Relaxed crystal structures

K5AgI4 (I4/mmm), relaxed in r2SCAN+rVV10:
{"group": "I4/mmm", "cell": {"a": 4.937, "c": 34.917}, "sites": [["K", "2a", 0, 0, 0], ["K", "4e", 0, 0, 0.2001], ["K", "4e", 0, 0, 0.401], ["Ag", "2b", 0, 0, 0.5], ["I", "4e", 0, 0, 0.0998], ["I", "4e", 0, 0, 0.3004]]}

Rb5AuI4 (I4/mmm), relaxed in r2SCAN+rVV10:
{"group": "I4/mmm", "cell": {"a": 5.117, "c": 36.087}, "sites": [["Rb", "2a", 0, 0, 0], ["Rb", "4e", 0, 0, 0.2001], ["Rb", "4e", 0, 0, 0.4034], ["Au", "2b", 0, 0, 0.5], ["I", "4e", 0, 0, 0.0993], ["I", "4e", 0, 0, 0.3014]]}

Na5CuI4 (I4/mmm), relaxed in r2SCAN+rVV10:
{"group": "I4/mmm", "cell": {"a": 4.473, "c": 31.665}, "sites": [["Na", "2a", 0, 0, 0], ["Na", "4e", 0, 0, 0.2], ["Na", "4e", 0, 0, 0.4034], ["Cu", "2b", 0, 0, 0.5], ["I", "4e", 0, 0, 0.0986], ["I", "4e", 0, 0, 0.301]]}

Rb5CuI4 (I4/mmm), relaxed in r2SCAN+rVV10:
{"group": "I4/mmm", "cell": {"a": 5.135, "c": 36.228}, "sites": [["Rb", "2a", 0, 0, 0], ["Rb", "4e", 0, 0, 0.2002], ["Rb", "4e", 0, 0, 0.4024], ["Cu", "2b", 0, 0, 0.5], ["I", "4e", 0, 0, 0.0997], ["I", "4e", 0, 0, 0.301]]}

K5CuI4 (I4/mmm), relaxed in r2SCAN+rVV10:
{"group": "I4/mmm", "cell": {"a": 4.924, "c": 34.759}, "sites": [["K", "2a", 0, 0, 0], ["K", "4e", 0, 0, 0.2001], ["K", "4e", 0, 0, 0.4024], ["Cu", "2b", 0, 0, 0.5], ["I", "4e", 0, 0, 0.0996], ["I", "4e", 0, 0, 0.3009]]}

Rb5AgI4 (I4/mmm), relaxed in r2SCAN+rVV10:
{"group": "I4/mmm", "cell": {"a": 5.148, "c": 36.388}, "sites": [["Rb", "2a", 0, 0, 0], ["Rb", "4e", 0, 0, 0.2001], ["Rb", "4e", 0, 0, 0.4011], ["Ag", "2b", 0, 0, 0.5], ["I", "4e", 0, 0, 0.0999], ["I", "4e", 0, 0, 0.3005]]}

Na5AgI4 (I4/mmm), relaxed in r2SCAN+rVV10:
{"group": "I4/mmm", "cell": {"a": 4.482, "c": 31.853}, "sites": [["Na", "2a", 0, 0, 0], ["Na", "4e", 0, 0, 0.1999], ["Na", "4e", 0, 0, 0.4016], ["Ag", "2b", 0, 0, 0.5], ["I", "4e", 0, 0, 0.0992], ["I", "4e", 0, 0, 0.3005]]}

K5AuI4 (I4/mmm), relaxed in r2SCAN+rVV10:
{"group": "I4/mmm", "cell": {"a": 4.907, "c": 34.628}, "sites": [["K", "2a", 0, 0, 0], ["K", "4e", 0, 0, 0.2], ["K", "4e", 0, 0, 0.4033], ["Au", "2b", 0, 0, 0.5], ["I", "4e", 0, 0, 0.0991], ["I", "4e", 0, 0, 0.3013]]}
